Relaxed point defects in CdZn4Te5 (P3m1)

Each is one defect in a periodic cell, named by the atoms that it adds and removes. Nearby atoms may have rearranged, and its site needn't be the most stable one. Unless it was free, the lattice is the bulk crystal's, which may come from another functional.

One Te vacancy (Cd8Te39Zn32), relaxed in r2SCAN+rVV10:
79
Lattice="-8.68 0 0 4.34 -7.5171 0 0 0 35.9829" pbc="T T T"
Cd -2.157 -3.751 0.091
Cd 2.157 -3.751 0.091
Cd -4.34 0 0.082
Cd 0 -0.015 0.091
Te -2.119 -3.729 2.921
Te 2.119 -3.729 2.921
Te 0 -0.059 2.921
Te -4.34 0 2.889
Zn -4.34 -5.011 3.185
Zn 0 -5.082 3.901
Zn -6.449 -1.218 3.901
Zn -2.231 -1.218 3.901
Te 0 -4.875 6.478
Te -6.628 -1.321 6.478
Te -2.052 -1.321 6.478
Cd -4.34 -6.834 7.326
Cd -5.918 -4.1 7.326
Cd -2.762 -4.1 7.326
Cd -4.34 0 7.333
Te -4.34 -7.475 10.154
Te -6.473 -3.78 10.154
Te -2.207 -3.78 10.154
Te -4.34 0 10.176
Zn 0 -5.008 11.002
Zn -6.513 -1.255 11.002
Zn -2.167 -1.255 11.002
Zn -4.34 -5.011 11.152
Te 0 -5.004 13.674
Te -6.516 -1.256 13.674
Te -2.164 -1.256 13.674
Te -4.34 -5.011 13.772
Zn -4.34 0 14.547
Zn -2.155 -3.75 14.585
Zn 2.155 -3.75 14.585
Zn 0 -0.017 14.585
Te -2.165 -3.756 17.24
Te 2.165 -3.756 17.24
Te -4.34 0 17.215
Te 0 -0.006 17.24
Zn -4.34 -5.011 18.104
Zn 0 -5.017 18.114
Zn -6.505 -1.25 18.114
Zn -2.175 -1.25 18.114
Te -4.34 -5.011 20.765
Te 0 -5.014 20.771
Te -6.508 -1.252 20.771
Te -2.172 -1.252 20.771
Zn 4.34 -7.516 21.645
Zn -2.171 -3.759 21.645
Zn 2.171 -3.759 21.645
Zn -4.34 0 21.653
Te -2.17 -3.758 24.303
Te 2.17 -3.758 24.303
Te -4.34 0 24.309
Te 0 0 24.303
Zn -4.34 -5.011 25.179
Zn 0 -5.01 25.183
Zn -6.511 -1.253 25.183
Zn -2.169 -1.253 25.183
Te -4.34 -5.011 27.837
Te 0 -5.01 27.841
Te -6.511 -1.253 27.841
Te -2.169 -1.253 27.841
Zn -4.34 -7.515 28.718
Zn -6.508 -3.76 28.718
Zn -2.172 -3.76 28.718
Zn -4.34 0 28.716
Te -4.34 -7.514 31.377
Te -6.507 -3.76 31.377
Te -2.173 -3.76 31.377
Te -4.34 0 31.374
Zn 0 -5.01 32.239
Zn -6.511 -1.254 32.239
Zn -2.169 -1.254 32.239
Zn -4.34 -5.011 32.26
Te -4.34 -5.011 34.916
Te 0 -5.013 34.886
Te -6.509 -1.252 34.886
Te -2.171 -1.252 34.886
